Relaxed structures from a DFT study of interstitial Si at the Si core of the Frank partial of vacancy type in SiC (P63mc)

They can include metastable forms and reference structures, such as a clean host or a free molecule. Learned potentials proposed many of the starting structures, and made any amorphous part.

The defect in the perfect supercell (C384Si385, charge -1, net moment 1 μB), relaxed in r2SCAN:
769
Lattice="15.992 -20.1532 0 15.992 20.1532 0 0 0 12.3107" pbc="T T T"
C 17.76 -15.753 0.001
Si 15.969 -15.126 0.003
C 10.648 -13.216 0
C 15.984 -13.221 0
C 21.32 -13.227 -0.001
Si 14.208 -12.586 0.001
Si 19.54 -12.598 0
C 8.879 -10.698 -0.001
C 14.211 -10.691 0
C 19.543 -10.7 -0.001
Si 10.655 -10.07 -0.001
Si 15.99 -10.074 0
Si 21.319 -10.079 -0.001
C 10.661 -8.184 -0.001
C 15.991 -8.184 0
C 21.32 -8.189 0
Si 12.439 -7.555 -0.001
Si 17.768 -7.557 0
Si 23.097 -7.557 0
C 12.443 -5.661 -0.001
C 17.769 -5.662 0
C 23.096 -5.663 0
Si 15.993 -5.038 -0.001
Si 21.32 -5.039 0
Si 26.649 -5.035 -0.001
C 21.316 -3.151 0
C 15.993 -3.15 -0.001
Si 14.218 -2.519 -0.001
Si 19.541 -2.519 0
Si 24.865 -2.516 0
C 14.217 -0.624 -0.001
C 19.536 -0.625 0
Si 15.991 0 -0.001
Si 21.31 -0.001 0
Si 26.615 0.004 0
C 15.989 1.888 -0.001
C 21.311 1.888 0
Si 12.44 2.52 -0.001
Si 17.764 2.519 0
Si 23.087 2.52 0.001
Si 28.391 2.547 0.004
C 7.108 4.413 -0.001
C 12.438 4.414 -0.001
C 17.764 4.413 -0.001
C 23.09 4.415 0.001
C 28.416 4.442 -0.001
Si 5.327 5.035 -0.001
Si 10.66 5.038 -0.001
Si 15.988 5.037 -0.001
Si 21.316 5.037 0
Si 26.64 5.048 0.001
C 10.659 6.926 -0.001
C 15.988 6.925 -0.001
C 21.316 6.925 -0.001
Si 8.881 7.557 -0.001
Si 14.211 7.557 -0.001
Si 19.541 7.554 -0.001
Si 24.867 7.561 0
C 8.882 9.452 -0.001
Si 10.658 10.076 -0.001
C 10.658 11.964 -0.001
Si 14.19 17.661 -0.001
Si 31.204 0.532 0.468
Si 18.646 -15.12 1.532
C 13.307 -13.196 1.542
C 18.653 -13.224 1.538
Si 11.536 -12.58 1.54
Si 16.875 -12.592 1.538
C 11.541 -10.688 1.539
C 16.878 -10.695 1.539
C 22.208 -10.702 1.538
Si 13.323 -10.072 1.539
Si 18.655 -10.077 1.538
C 7.999 -8.192 1.538
C 13.326 -8.183 1.538
C 18.656 -8.187 1.538
C 23.985 -8.189 1.538
Si 9.775 -7.557 1.539
Si 15.104 -7.555 1.538
Si 20.432 -7.558 1.538
Si 25.762 -7.556 1.538
C 9.782 -5.664 1.538
C 15.106 -5.661 1.538
C 20.432 -5.663 1.539
C 25.76 -5.662 1.538
Si 8.007 -5.043 1.538
Si 13.33 -5.038 1.538
Si 18.657 -5.039 1.538
Si 23.984 -5.038 1.539
C 2.73 -3.226 1.532
C 8.015 -3.156 1.537
C 18.655 -3.15 1.538
C 29.304 -3.153 1.538
C 13.332 -3.15 1.538
C 23.979 -3.15 1.54
Si 6.24 -2.527 1.538
Si 11.557 -2.519 1.537
Si 16.88 -2.519 1.538
Si 22.203 -2.519 1.54
Si 27.52 -2.512 1.545
C 6.252 -0.63 1.541
C 11.559 -0.625 1.537
C 16.877 -0.624 1.538
C 22.192 -0.624 1.54
Si 8.017 -0.002 1.538
Si 13.331 0 1.537
Si 18.651 -0.001 1.538
Si 23.966 0 1.543
C 8.006 1.887 1.537
C 13.328 1.888 1.538
C 18.65 1.888 1.539
C 23.969 1.89 1.542
Si 4.443 2.518 1.54
Si 9.778 2.519 1.537
Si 15.102 2.519 1.538
Si 20.426 2.519 1.539
Si 25.747 2.522 1.544
C 4.44 4.413 1.537
C 9.774 4.414 1.538
C 15.101 4.414 1.538
C 20.427 4.413 1.539
C 25.753 4.42 1.542
Si 7.995 5.037 1.538
Si 13.325 5.038 1.538
Si 18.652 5.037 1.538
Si 23.979 5.039 1.54
C 7.994 6.926 1.538
C 13.323 6.926 1.538
C 18.652 6.924 1.538
C 23.98 6.928 1.539
Si 6.215 7.556 1.538
Si 11.546 7.557 1.538
Si 16.876 7.555 1.538
Si 22.205 7.555 1.539
C 16.878 9.448 1.537
C 22.208 9.448 1.539
C 11.546 9.451 1.538
Si 7.992 10.075 1.538
Si 13.323 10.075 1.537
Si 18.655 10.071 1.537
Si 23.985 10.075 1.539
C 13.323 11.962 1.537
C 18.66 11.956 1.536
Si 15.101 12.593 1.534
Si 20.445 12.577 1.537
C 15.099 14.485 1.533
C 20.461 14.459 1.536
Si 13.321 15.117 1.537
Si 18.687 15.07 1.533
Si 15.044 -17.532 1.605
C 15.063 -15.652 1.581
Si 13.299 -15.079 1.553
C 27.435 -0.623 1.573
Si 2.813 -0.02 1.609
Si 29.193 0.007 1.609
C 2.671 1.874 1.557
C 29.238 1.935 1.556
Si 16.95 17.524 1.591
C 1.193 -0.849 1.76
Si 31.912 0.05 2.893
C 15.991 -18.207 3.095
Si 17.762 -17.625 3.087
C 17.761 -15.725 3.076
Si 15.98 -15.084 3.095
C 10.649 -13.217 3.079
C 15.991 -13.2 3.088
C 21.32 -13.228 3.077
Si 14.209 -12.583 3.08
Si 19.54 -12.597 3.076
C 8.88 -10.699 3.078
C 14.211 -10.69 3.079
C 19.543 -10.7 3.078
Si 10.657 -10.072 3.078
Si 15.991 -10.074 3.078
Si 21.319 -10.079 3.077
C 10.662 -8.185 3.078
C 15.992 -8.184 3.078
C 21.32 -8.189 3.077
Si 7.111 -7.562 3.077
Si 12.439 -7.555 3.078
Si 17.768 -7.557 3.077
Si 23.097 -7.558 3.077
C 7.12 -5.67 3.077
C 12.443 -5.661 3.077
C 17.769 -5.662 3.077
C 23.096 -5.664 3.078
Si 5.344 -5.049 3.075
Si 10.668 -5.039 3.077
Si 15.993 -5.038 3.077
Si 21.32 -5.039 3.078
Si 26.648 -5.039 3.079
C 5.358 -3.164 3.078
C 10.673 -3.151 3.077
C 21.316 -3.151 3.078
C 26.639 -3.154 3.084
C 15.993 -3.15 3.077
Si 3.583 -2.53 3.077
Si 8.898 -2.521 3.077
Si 14.219 -2.519 3.076
Si 19.541 -2.519 3.078
Si 24.863 -2.518 3.083
C 30.149 -0.655 3.094
C 3.666 -0.636 3.13
C 8.903 -0.626 3.077
C 14.218 -0.624 3.076
C 19.535 -0.625 3.078
C 24.831 -0.625 3.094
Si 5.395 0 3.102
Si 10.673 -0.001 3.076
Si 15.991 0 3.076
Si 21.31 -0.001 3.08
Si 26.598 0.003 3.104
C 5.348 1.889 3.078
C 10.667 1.889 3.076
C 15.989 1.888 3.077
C 21.31 1.888 3.079
C 26.616 1.894 3.094
Si 7.116 2.521 3.077
Si 12.441 2.52 3.076
Si 17.764 2.519 3.077
Si 23.086 2.52 3.081
Si 28.387 2.541 3.095
C 7.11 4.415 3.077
C 12.438 4.414 3.077
C 17.764 4.413 3.077
C 23.089 4.415 3.079
C 28.406 4.436 3.093
Si 5.327 5.034 3.076
Si 10.66 5.038 3.076
Si 15.988 5.037 3.077
Si 21.315 5.037 3.078
Si 26.636 5.047 3.084
C 10.659 6.926 3.076
C 15.988 6.925 3.076
C 21.316 6.925 3.078
Si 8.881 7.557 3.077
Si 14.211 7.557 3.076
Si 19.541 7.555 3.077
Si 24.868 7.561 3.079
C 14.211 9.45 3.076
C 19.543 9.448 3.077
C 8.881 9.451 3.077
Si 10.658 10.076 3.077
Si 15.989 10.073 3.075
Si 21.321 10.07 3.079
C 10.657 11.963 3.077
C 15.989 11.959 3.075
C 21.327 11.955 3.079
Si 12.435 12.595 3.076
Si 17.769 12.587 3.077
C 12.433 14.487 3.077
C 17.772 14.474 3.073
Si 15.985 15.092 3.083
C 15.977 16.959 3.087
Si 14.203 17.623 3.079
Si 15.102 -17.623 4.627
C 15.089 -15.722 4.628
Si 13.315 -15.104 4.624
Si 18.652 -15.115 4.614
C 13.319 -13.214 4.62
C 18.655 -13.223 4.618
Si 11.543 -12.589 4.617
Si 16.879 -12.584 4.621
C 11.546 -10.695 4.616
C 16.88 -10.691 4.62
C 22.208 -10.702 4.616
Si 13.324 -10.072 4.617
Si 18.657 -10.075 4.617
C 7.998 -8.19 4.617
C 13.327 -8.184 4.617
C 18.657 -8.186 4.616
C 23.984 -8.19 4.616
Si 9.775 -7.557 4.617
Si 15.104 -7.555 4.616
Si 20.433 -7.557 4.616
Si 25.761 -7.558 4.616
C 9.781 -5.663 4.616
C 15.106 -5.661 4.616
C 20.432 -5.663 4.616
C 25.759 -5.665 4.617
Si 8.005 -5.041 4.615
Si 13.331 -5.038 4.616
Si 18.656 -5.039 4.616
Si 23.983 -5.04 4.618
C 2.667 -3.15 4.605
C 8.014 -3.154 4.616
C 18.654 -3.15 4.616
C 23.976 -3.152 4.62
C 29.309 -3.163 4.621
C 13.334 -3.15 4.615
Si 6.239 -2.523 4.616
Si 11.559 -2.519 4.615
Si 16.879 -2.519 4.616
Si 22.202 -2.519 4.619
Si 27.534 -2.519 4.619
C 0.866 -0.604 4.567
C 6.268 -0.629 4.631
C 11.562 -0.624 4.614
C 16.876 -0.624 4.615
C 22.188 -0.625 4.622
C 27.518 -0.622 4.624
Si 2.656 -0.008 4.602
Si 8.026 -0.001 4.623
Si 13.333 0 4.615
Si 18.649 -0.001 4.616
Si 23.96 0.001 4.627
Si 29.307 -0.004 4.626
C 2.669 1.887 4.616
C 8.008 1.888 4.616
C 13.329 1.889 4.615
C 18.649 1.888 4.616
C 23.965 1.891 4.624
C 29.305 1.894 4.618
Si 4.443 2.513 4.614
Si 9.779 2.52 4.616
Si 15.103 2.52 4.615
Si 20.424 2.519 4.617
Si 25.741 2.524 4.626
C 4.44 4.412 4.615
C 9.774 4.415 4.616
C 15.101 4.414 4.616
C 20.425 4.414 4.616
C 25.747 4.42 4.622
Si 7.995 5.037 4.616
Si 13.325 5.038 4.615
Si 18.651 5.037 4.616
Si 23.975 5.04 4.619
C 7.994 6.926 4.616
C 13.323 6.926 4.615
C 18.651 6.924 4.616
C 23.979 6.928 4.617
Si 6.215 7.555 4.616
Si 11.546 7.557 4.615
Si 16.876 7.556 4.615
Si 22.205 7.557 4.617
C 16.878 9.448 4.614
C 22.208 9.449 4.617
C 11.546 9.45 4.615
Si 7.992 10.075 4.616
Si 13.322 10.074 4.615
Si 18.655 10.072 4.615
Si 23.985 10.076 4.617
C 13.322 11.959 4.616
C 18.658 11.958 4.615
Si 15.1 12.587 4.617
Si 20.434 12.593 4.614
C 15.097 14.473 4.619
C 20.438 14.486 4.612
Si 13.321 15.109 4.619
Si 18.657 15.115 4.609
Si 16.875 17.66 4.596
Si 3.557 -2.518 6.144
C 3.563 -0.626 6.143
Si 0.005 -0.002 6.119
Si 5.344 -0.005 6.149
C 17.769 14.487 6.15
Si 15.99 15.116 6.148
C 15.993 17.003 6.144
C 15.985 -18.262 6.162
Si 17.764 -17.639 6.151
C 17.764 -15.739 6.154
Si 15.985 -15.112 6.158
C 10.654 -13.222 6.156
C 15.99 -13.219 6.158
C 21.321 -13.228 6.155
Si 14.212 -12.589 6.157
Si 19.543 -12.596 6.156
C 8.882 -10.7 6.155
C 14.214 -10.694 6.156
C 19.545 -10.7 6.156
Si 10.659 -10.075 6.155
Si 15.991 -10.07 6.156
Si 21.32 -10.079 6.155
C 10.663 -8.187 6.155
C 15.991 -8.183 6.155
C 21.32 -8.189 6.155
Si 7.108 -7.558 6.154
Si 12.439 -7.555 6.155
Si 17.768 -7.556 6.155
Si 23.096 -7.559 6.155
C 7.113 -5.664 6.153
C 12.444 -5.661 6.154
C 17.769 -5.662 6.155
C 23.094 -5.665 6.155
Si 5.334 -5.04 6.151
Si 10.669 -5.039 6.154
Si 15.993 -5.038 6.155
Si 21.319 -5.04 6.155
Si 26.648 -5.039 6.156
C 5.34 -3.152 6.15
C 10.675 -3.151 6.154
C 21.314 -3.152 6.156
C 26.643 -3.151 6.157
C 15.993 -3.15 6.155
Si 8.901 -2.52 6.153
Si 14.219 -2.519 6.154
Si 19.54 -2.519 6.155
Si 24.867 -2.518 6.157
C 8.917 -0.626 6.154
C 14.218 -0.624 6.154
C 19.531 -0.625 6.156
C 24.858 -0.623 6.159
C 30.201 -0.623 6.161
Si 10.68 0 6.154
Si 15.991 0 6.155
Si 21.303 0 6.156
Si 26.639 0.003 6.159
C 5.338 1.885 6.154
C 10.67 1.889 6.154
C 15.989 1.888 6.155
C 21.306 1.889 6.156
C 26.637 1.893 6.159
Si 7.112 2.517 6.154
Si 12.442 2.521 6.154
Si 17.763 2.519 6.155
Si 23.08 2.522 6.157
Si 28.42 2.521 6.157
C 7.108 4.413 6.154
C 12.439 4.415 6.154
C 17.763 4.413 6.155
C 23.084 4.417 6.156
C 28.416 4.42 6.159
Si 5.327 5.034 6.154
Si 10.661 5.038 6.154
Si 15.988 5.038 6.154
Si 21.312 5.038 6.156
Si 26.642 5.041 6.157
C 10.659 6.926 6.154
C 15.988 6.925 6.154
C 21.314 6.926 6.155
Si 8.881 7.557 6.155
Si 14.211 7.557 6.154
Si 19.54 7.556 6.154
Si 24.87 7.559 6.155
C 14.212 9.449 6.154
C 19.543 9.448 6.154
C 8.881 9.451 6.155
Si 10.657 10.075 6.155
Si 15.99 10.072 6.154
Si 21.32 10.074 6.154
C 10.657 11.962 6.155
C 15.992 11.956 6.153
C 21.324 11.962 6.153
Si 12.434 12.593 6.155
Si 17.768 12.593 6.152
C 12.43 14.484 6.156
Si 14.213 17.635 6.153
Si 15.099 -17.639 7.698
C 15.094 -15.736 7.693
Si 13.317 -15.111 7.694
Si 18.65 -15.118 7.695
C 13.321 -13.219 7.694
C 18.655 -13.225 7.694
Si 11.545 -12.592 7.695
Si 16.88 -12.586 7.692
C 11.547 -10.696 7.694
C 16.88 -10.692 7.693
C 22.209 -10.702 7.694
Si 13.325 -10.072 7.694
Si 18.657 -10.075 7.694
C 7.998 -8.19 7.691
C 13.327 -8.184 7.693
C 18.657 -8.186 7.694
C 23.984 -8.19 7.694
Si 9.775 -7.557 7.692
Si 15.104 -7.555 7.694
Si 20.433 -7.558 7.694
Si 25.761 -7.558 7.693
C 9.78 -5.663 7.691
C 15.106 -5.661 7.694
C 20.432 -5.663 7.694
C 25.758 -5.665 7.694
Si 8.004 -5.041 7.69
Si 13.331 -5.038 7.693
Si 18.656 -5.039 7.694
Si 23.983 -5.04 7.694
C 2.671 -3.154 7.687
C 8.012 -3.154 7.689
C 18.654 -3.151 7.694
C 23.976 -3.152 7.693
C 29.314 -3.151 7.694
C 13.334 -3.15 7.693
Si 6.237 -2.523 7.685
Si 11.559 -2.519 7.692
Si 16.879 -2.519 7.694
Si 22.202 -2.519 7.693
Si 27.536 -2.517 7.694
C 0.887 -0.621 7.674
C 6.261 -0.629 7.673
C 11.563 -0.624 7.693
C 16.875 -0.624 7.694
C 22.189 -0.625 7.691
C 27.53 -0.621 7.696
Si 2.676 -0.007 7.678
Si 8.023 -0.002 7.683
Si 13.333 0 7.694
Si 18.648 -0.001 7.694
Si 23.962 0.001 7.689
Si 29.318 0.001 7.698
C 2.665 1.885 7.692
C 8.008 1.888 7.691
C 13.329 1.889 7.693
C 18.648 1.888 7.694
C 23.967 1.891 7.692
C 29.305 1.893 7.698
Si 4.442 2.514 7.693
Si 9.779 2.52 7.692
Si 15.103 2.52 7.694
Si 20.423 2.52 7.695
Si 25.744 2.525 7.691
C 4.439 4.412 7.694
C 9.774 4.415 7.693
C 15.101 4.414 7.693
C 20.425 4.414 7.695
C 25.747 4.42 7.693
Si 7.995 5.037 7.693
Si 13.325 5.038 7.693
Si 18.651 5.037 7.694
Si 23.975 5.04 7.693
C 7.994 6.926 7.693
C 13.323 6.926 7.693
C 18.651 6.925 7.693
C 23.979 6.929 7.693
Si 6.215 7.555 7.694
Si 11.546 7.557 7.693
Si 16.876 7.556 7.693
Si 22.205 7.557 7.693
C 16.878 9.448 7.693
C 22.208 9.45 7.691
C 11.546 9.45 7.693
Si 7.992 10.075 7.694
Si 13.323 10.074 7.693
Si 18.655 10.073 7.692
Si 23.986 10.076 7.692
C 13.323 11.959 7.693
C 18.658 11.959 7.69
Si 15.1 12.589 7.688
Si 20.435 12.592 7.691
C 15.098 14.477 7.683
C 20.439 14.486 7.691
Si 13.323 15.114 7.692
Si 18.659 15.111 7.689
Si 16.88 17.635 7.681
Si 17.762 -17.636 9.231
C 17.756 -15.736 9.233
Si 15.98 -15.089 9.221
C 10.651 -13.219 9.233
C 15.991 -13.204 9.226
C 21.32 -13.228 9.233
Si 14.21 -12.585 9.232
Si 19.54 -12.599 9.234
C 8.88 -10.699 9.231
C 14.212 -10.691 9.232
C 19.543 -10.701 9.233
Si 10.658 -10.073 9.231
Si 15.991 -10.074 9.233
Si 21.319 -10.079 9.233
C 10.662 -8.186 9.23
C 15.991 -8.184 9.233
C 21.32 -8.189 9.233
Si 7.111 -7.562 9.23
Si 12.439 -7.555 9.232
Si 17.768 -7.557 9.233
Si 23.096 -7.558 9.233
C 7.119 -5.669 9.229
C 12.443 -5.661 9.232
C 17.769 -5.662 9.233
C 23.095 -5.664 9.233
Si 5.343 -5.049 9.228
Si 10.668 -5.039 9.23
Si 15.993 -5.038 9.233
Si 21.32 -5.039 9.233
Si 26.648 -5.038 9.231
C 5.356 -3.163 9.224
C 10.673 -3.151 9.23
C 21.315 -3.151 9.233
C 26.641 -3.152 9.229
C 15.993 -3.15 9.233
Si 3.582 -2.533 9.217
Si 8.898 -2.521 9.228
Si 14.219 -2.519 9.232
Si 19.541 -2.519 9.233
Si 24.864 -2.518 9.229
C 3.65 -0.639 9.172
C 8.903 -0.626 9.227
C 14.218 -0.624 9.233
C 19.534 -0.625 9.232
C 24.838 -0.624 9.221
Si 0.01 -0.011 9.235
Si 5.389 -0.002 9.204
Si 10.673 -0.001 9.23
Si 15.991 0 9.233
Si 21.309 0 9.232
Si 26.607 0.005 9.215
C 5.346 1.887 9.228
C 10.667 1.888 9.231
C 15.989 1.888 9.233
C 21.309 1.888 9.232
C 26.623 1.896 9.225
Si 7.116 2.519 9.23
Si 12.441 2.52 9.232
Si 17.764 2.519 9.233
Si 23.085 2.521 9.232
Si 28.398 2.533 9.224
C 7.109 4.414 9.232
C 12.438 4.414 9.232
C 17.763 4.413 9.233
C 23.088 4.416 9.233
C 28.407 4.429 9.226
Si 5.327 5.034 9.233
Si 10.66 5.038 9.232
Si 15.988 5.037 9.232
Si 21.314 5.037 9.233
Si 26.636 5.045 9.23
C 10.659 6.926 9.232
C 15.988 6.925 9.232
C 21.316 6.925 9.232
Si 8.881 7.557 9.232
Si 14.211 7.557 9.232
Si 19.541 7.556 9.232
Si 24.869 7.56 9.232
C 14.212 9.45 9.232
C 19.543 9.448 9.23
C 8.882 9.451 9.232
Si 10.658 10.076 9.232
Si 15.989 10.073 9.231
Si 21.321 10.071 9.23
C 10.658 11.963 9.232
C 15.99 11.96 9.23
C 21.326 11.957 9.228
Si 12.435 12.595 9.231
Si 17.77 12.587 9.228
C 12.433 14.488 9.231
C 17.772 14.477 9.227
Si 15.986 15.092 9.219
C 15.983 16.965 9.207
Si 14.212 17.629 9.238
C 15.982 -18.266 9.251
C 30.204 -0.626 9.252
C 1.111 -0.793 10.54
Si 15.046 -17.544 10.731
C 15.064 -15.666 10.732
C 27.46 -0.617 10.74
Si 2.799 -0.009 10.69
Si 29.221 0.015 10.736
Si 16.934 17.541 10.709
Si 13.3 -15.081 10.761
Si 18.644 -15.124 10.78
C 13.309 -13.199 10.77
C 18.652 -13.228 10.772
Si 11.537 -12.582 10.772
Si 16.875 -12.593 10.774
C 11.542 -10.69 10.771
C 16.878 -10.696 10.772
C 22.209 -10.702 10.771
Si 13.323 -10.072 10.772
Si 18.655 -10.077 10.772
C 7.999 -8.192 10.769
C 13.326 -8.184 10.771
C 18.656 -8.187 10.772
C 23.985 -8.189 10.771
Si 9.775 -7.557 10.77
Si 15.103 -7.555 10.771
Si 20.432 -7.558 10.772
Si 25.762 -7.557 10.771
C 9.782 -5.664 10.769
C 15.106 -5.661 10.771
C 20.432 -5.663 10.772
C 25.76 -5.663 10.771
Si 8.007 -5.044 10.768
Si 13.33 -5.038 10.771
Si 18.657 -5.039 10.772
Si 23.984 -5.038 10.771
C 2.716 -3.207 10.761
C 8.015 -3.156 10.767
C 18.654 -3.15 10.772
C 29.307 -3.152 10.77
C 13.332 -3.15 10.771
C 23.978 -3.15 10.771
Si 6.24 -2.528 10.765
Si 11.557 -2.519 10.77
Si 16.88 -2.519 10.771
Si 22.203 -2.519 10.771
Si 27.526 -2.511 10.766
C 6.252 -0.631 10.76
C 11.558 -0.625 10.77
C 16.877 -0.624 10.771
C 22.192 -0.624 10.77
Si 8.018 -0.002 10.767
Si 13.331 0 10.771
Si 18.651 -0.001 10.772
Si 23.966 0.001 10.768
C 2.675 1.876 10.751
C 8.005 1.887 10.77
C 13.328 1.888 10.771
C 18.65 1.888 10.772
C 23.968 1.89 10.77
C 29.273 1.914 10.761
Si 4.446 2.518 10.768
Si 9.777 2.519 10.771
Si 15.102 2.519 10.771
Si 20.426 2.519 10.772
Si 25.744 2.522 10.769
C 4.44 4.413 10.772
C 9.774 4.414 10.771
C 15.101 4.414 10.771
C 20.427 4.414 10.772
C 25.751 4.42 10.772
Si 7.995 5.037 10.771
Si 13.325 5.038 10.771
Si 18.652 5.037 10.771
Si 23.978 5.039 10.772
C 7.994 6.926 10.771
C 13.323 6.926 10.771
C 18.652 6.924 10.771
C 23.98 6.928 10.771
Si 6.215 7.555 10.772
Si 11.546 7.557 10.771
Si 16.876 7.556 10.771
Si 22.205 7.555 10.77
C 16.878 9.448 10.77
C 22.209 9.448 10.769
C 11.546 9.451 10.771
Si 7.993 10.075 10.771
Si 13.323 10.075 10.771
Si 18.655 10.071 10.77
Si 23.985 10.075 10.77
C 13.323 11.962 10.771
C 18.66 11.956 10.769
Si 15.101 12.593 10.771
Si 20.442 12.58 10.769
C 15.1 14.486 10.768
C 20.455 14.466 10.768
Si 13.321 15.117 10.77
Si 18.68 15.079 10.767
C 15.857 -17.938 12.296
Si 17.729 -17.692 12.308
Si 7.114 -7.565 12.309
C 7.125 -5.673 12.308
Si 5.35 -5.058 12.308
Si 10.668 -5.039 12.309
C 5.366 -3.172 12.306
C 10.672 -3.151 12.309
C 26.642 -3.146 12.309
Si 3.589 -2.565 12.305
Si 8.897 -2.522 12.308
C 3.618 -0.664 12.3
C 8.902 -0.627 12.308
C 24.842 -0.622 12.309
C 29.88 -0.641 12.299
Si 0.991 -0.351 12.286
Si 5.376 -0.01 12.305
Si 10.672 -0.001 12.309
C 5.338 1.882 12.309
C 10.667 1.888 12.309
C 26.622 1.894 12.309
Si 7.112 2.517 12.309
C 14.211 9.45 12.309
C 19.544 9.447 12.309
Si 15.989 10.072 12.309
Si 21.323 10.067 12.309
C 15.99 11.957 12.308
C 21.33 11.95 12.308
Si 12.434 12.597 12.309
Si 17.767 12.586 12.307
C 12.432 14.489 12.309
C 17.772 14.477 12.305
Si 15.99 15.119 12.306
C 16.004 17.028 12.305
